Relaxed structures: Fm-3m Cs2PtCl6(111) on P63mc InN(0001)A

1 cell of Cs2PtCl6(111) on 4 of InN(0001)A, with [01-1] along [11-20]; the film is strained by −1.4% and −1.4% in the plane and +1.0% along its normal. The learned potential PET-MAD placed the film on the substrate, for up to three pairs of terminations. DFT then relaxed up to 6 Å on each side of the interface, with the rest of the substrate held and the rest of the film rigid, and the same atoms of each slab alone.

The interface (24 Cl, 8 Cs, 32 In, 32 N and 4 Pt atoms), relaxed in r2SCAN+rVV10:
100
Lattice="7.0808 0 0 -3.5404 6.1322 0 0 0 57.6" pbc="T T F"
N 3.545 2.076 6.636
N -1.799 5.09 6.64
N 1.802 5.083 6.643
In 3.544 4.084 7.219
In 1.969 0.907 7.256
In 5.117 0.903 7.254
In -0.001 4.304 7.255
N 1.759 1.03 9.412
N 5.324 1.029 9.41
N 0 4.071 9.412
N 3.54 4.085 9.44
In 0 2.042 10.109
In 3.541 2.064 10.092
In -1.789 5.098 10.091
In 1.789 5.098 10.091
N 0 2.044 12.259
N 3.54 2.044 12.259
N -1.77 5.11 12.259
N 1.77 5.11 12.259
In 1.77 1.022 12.953
In 5.311 1.022 12.953
In 0 4.088 12.953
In 3.54 4.088 12.953
N 1.77 1.022 15.12
N 5.311 1.022 15.12
N 0 4.088 15.12
N 3.54 4.088 15.12
In 0 2.044 15.814
In 3.54 2.044 15.814
In -1.77 5.11 15.814
In 1.77 5.11 15.814
N 0 2.044 17.982
N 3.54 2.044 17.982
N -1.77 5.11 17.982
N 1.77 5.11 17.982
In 1.77 1.022 18.676
In 5.311 1.022 18.676
In 0 4.088 18.676
In 3.54 4.088 18.676
N 1.77 1.022 20.843
N 5.311 1.022 20.843
N 0 4.088 20.843
N 3.54 4.088 20.843
In 0 2.044 21.537
In 3.54 2.044 21.537
In -1.77 5.11 21.537
In 1.77 5.11 21.537
N 3.532 2.025 23.689
N 0.012 2.074 23.717
N -1.746 5.112 23.72
N 1.72 5.096 23.703
In 5.326 1.019 24.336
In 3.527 4.091 24.276
In 1.76 1.025 24.407
In -0.015 4.083 24.523
N 3.502 4.068 26.397
N 5.328 1.026 26.473
N 1.783 1.041 26.594
N -0.032 4.085 26.805
In 3.579 2.065 27.048
In 1.842 5.139 27.225
In -1.928 5.109 27.291
In -0.028 1.935 27.485
N 3.459 5.988 28.589
Cl 4.798 2.777 29.229
Cl 1.284 2.715 29.806
Cl 3.415 5.838 30.316
Cs -0.145 5.958 30.627
Pt -0.015 1.679 31.506
Cl 0.071 3.54 32.841
Cl 5.591 0.726 32.992
Cl 2.015 0.53 33.359
Cs 3.628 3.642 33.379
Cs 0.121 1.599 36.176
Cl 3.662 1.743 36.303
Cl -1.775 4.593 36.303
Cl 2.013 4.593 36.304
Pt 3.66 3.643 37.664
Cl 2.017 2.692 39.028
Cl 5.305 2.691 39.025
Cl 3.659 5.544 39.024
Cs 0.119 5.686 39.153
Cs 3.661 3.643 42.097
Cl 2.013 0.505 42.225
Cl 5.306 0.505 42.223
Cl 0.122 3.787 42.223
Pt 0.12 5.687 43.584
Cl 3.659 1.456 44.945
Cl -1.523 4.736 44.948
Cl 1.764 4.735 44.945
Cs 0.119 1.598 45.073
Cs 0.121 5.693 48.007
Cl 1.768 2.553 48.169
Cl 5.554 2.554 48.172
Cl 3.66 5.832 48.176
Pt 0.121 1.605 49.536
Cl 1.77 0.647 50.888
Cl 5.551 0.651 50.887
Cl 0.123 3.514 50.886
Cs 3.665 3.649 50.979

The strained slab of Fm-3m Cs2PtCl6(111) alone (24 Cl, 8 Cs and 4 Pt atoms), relaxed in r2SCAN+rVV10:
36
Lattice="7.0808 0 0 -3.5404 6.1322 0 0 0 34.56" pbc="T T F"
Cl 1.677 2.556 7.037
Cl 5.457 2.557 7.035
Cs 0.028 5.691 6.952
Cl 3.567 5.83 7.034
Pt 0.026 1.603 8.381
Cl 1.675 0.65 9.743
Cl 5.458 0.65 9.743
Cl 0.026 3.506 9.744
Cs 3.567 3.647 9.901
Cs 0.025 1.597 12.83
Cl 3.567 1.74 12.957
Cl -1.871 4.591 12.956
Cl 1.917 4.591 12.958
Pt 3.564 3.641 14.317
Cl 1.921 2.69 15.682
Cl 5.209 2.689 15.678
Cl 3.564 5.542 15.678
Cs 0.023 5.684 15.806
Cs 3.565 3.641 18.75
Cl 1.917 0.503 18.878
Cl 5.21 0.503 18.877
Cl 0.026 3.785 18.877
Pt 0.024 5.685 20.238
Cl 3.563 1.454 21.598
Cl -1.619 4.734 21.602
Cl 1.669 4.733 21.599
Cs 0.023 1.596 21.727
Cs 0.025 5.691 24.66
Cl 1.673 2.551 24.822
Cl 5.458 2.552 24.826
Cl 3.564 5.83 24.83
Pt 0.025 1.603 26.189
Cl 1.674 0.645 27.541
Cl 5.455 0.649 27.541
Cl 0.027 3.512 27.539
Cs 3.569 3.647 27.633

The interface (24 Cl, 8 Cs, 32 In, 32 N and 4 Pt atoms), relaxed in r2SCAN+rVV10:
100
Lattice="7.0808 0 0 -3.5404 6.1322 0 0 0 60.48" pbc="T T F"
In 5.3 1.017 7.282
N 5.31 1.019 9.473
N 1.77 1.018 9.687
N -0.001 4.084 9.682
N 3.542 4.084 9.687
In 0.01 2.048 10.149
In -1.77 5.106 10.095
In 3.529 2.047 10.153
In 1.77 5.094 10.151
N -1.771 5.11 12.336
N -0.009 2.038 12.35
N 3.55 2.038 12.353
N 1.77 5.12 12.352
In 1.77 1.017 12.97
In 5.311 1.021 13.001
In -0.004 4.089 12.97
In 3.545 4.089 12.97
N 1.77 1.022 15.159
N 5.311 1.022 15.159
N 0 4.088 15.159
N 3.54 4.088 15.159
In 0 2.044 15.853
In 3.54 2.044 15.853
In -1.77 5.11 15.853
In 1.77 5.11 15.853
N 0 2.044 18.02
N 3.54 2.044 18.02
N -1.77 5.11 18.02
N 1.77 5.11 18.02
In 1.77 1.022 18.714
In 5.311 1.022 18.714
In 0 4.088 18.714
In 3.54 4.088 18.714
N 1.77 1.022 20.882
N 5.311 1.022 20.882
N 0 4.088 20.882
N 3.54 4.088 20.882
In 0 2.044 21.576
In 3.54 2.044 21.576
In -1.77 5.11 21.576
In 1.77 5.11 21.576
N 0 2.044 23.743
N 3.54 2.044 23.743
N -1.77 5.11 23.743
N 1.77 5.11 23.743
In 1.77 1.022 24.437
In 5.311 1.022 24.437
In 0 4.088 24.437
In 3.54 4.088 24.437
N 1.77 1.038 26.609
N 5.31 1.024 26.579
N 0.011 4.084 26.609
N 3.528 4.083 26.61
In -1.771 5.113 27.206
In -0.029 2.03 27.325
In 3.568 2.03 27.326
In 1.77 5.145 27.324
N -1.772 5.115 29.421
N -0.013 2.042 29.479
N 3.553 2.04 29.48
N 1.769 5.129 29.479
In 1.769 1.048 29.909
In 0.016 4.083 29.909
In 3.52 4.081 29.908
Cs 5.306 1.031 31.96
Cl 1.766 0.99 32.58
Cl -0.046 4.123 32.582
Cl 3.574 4.12 32.58
Pt -1.778 5.121 33.909
Cl -1.78 3.189 35.237
Cl -3.45 6.087 35.235
Cl -0.107 6.09 35.238
Cs 1.76 3.079 35.508
Cs -1.78 5.12 38.34
Cl 0.115 2.125 38.467
Cl 3.405 2.127 38.467
Cl 1.759 4.979 38.468
Pt 1.759 3.077 39.828
Cl 1.757 1.177 41.188
Cl 0.114 4.025 41.192
Cl 3.406 4.028 41.188
Cs 5.299 1.033 41.317
Cs 1.76 3.076 44.261
Cl 3.655 0.081 44.387
Cl 6.945 0.083 44.387
Cl 5.299 2.935 44.389
Pt 5.3 1.033 45.748
Cl -0.135 1.984 47.109
Cl 3.655 1.981 47.112
Cl 1.757 5.265 47.109
Cs -1.782 5.121 47.237
Cs 5.305 1.035 50.171
Cl 1.764 0.892 50.336
Cl -0.131 4.17 50.333
Cl 3.655 4.172 50.34
Pt -1.775 5.123 51.7
Cl -0.121 6.076 53.05
Cs 1.767 3.076 53.143
Cl -1.781 3.216 53.052
Cl -3.426 6.076 53.051
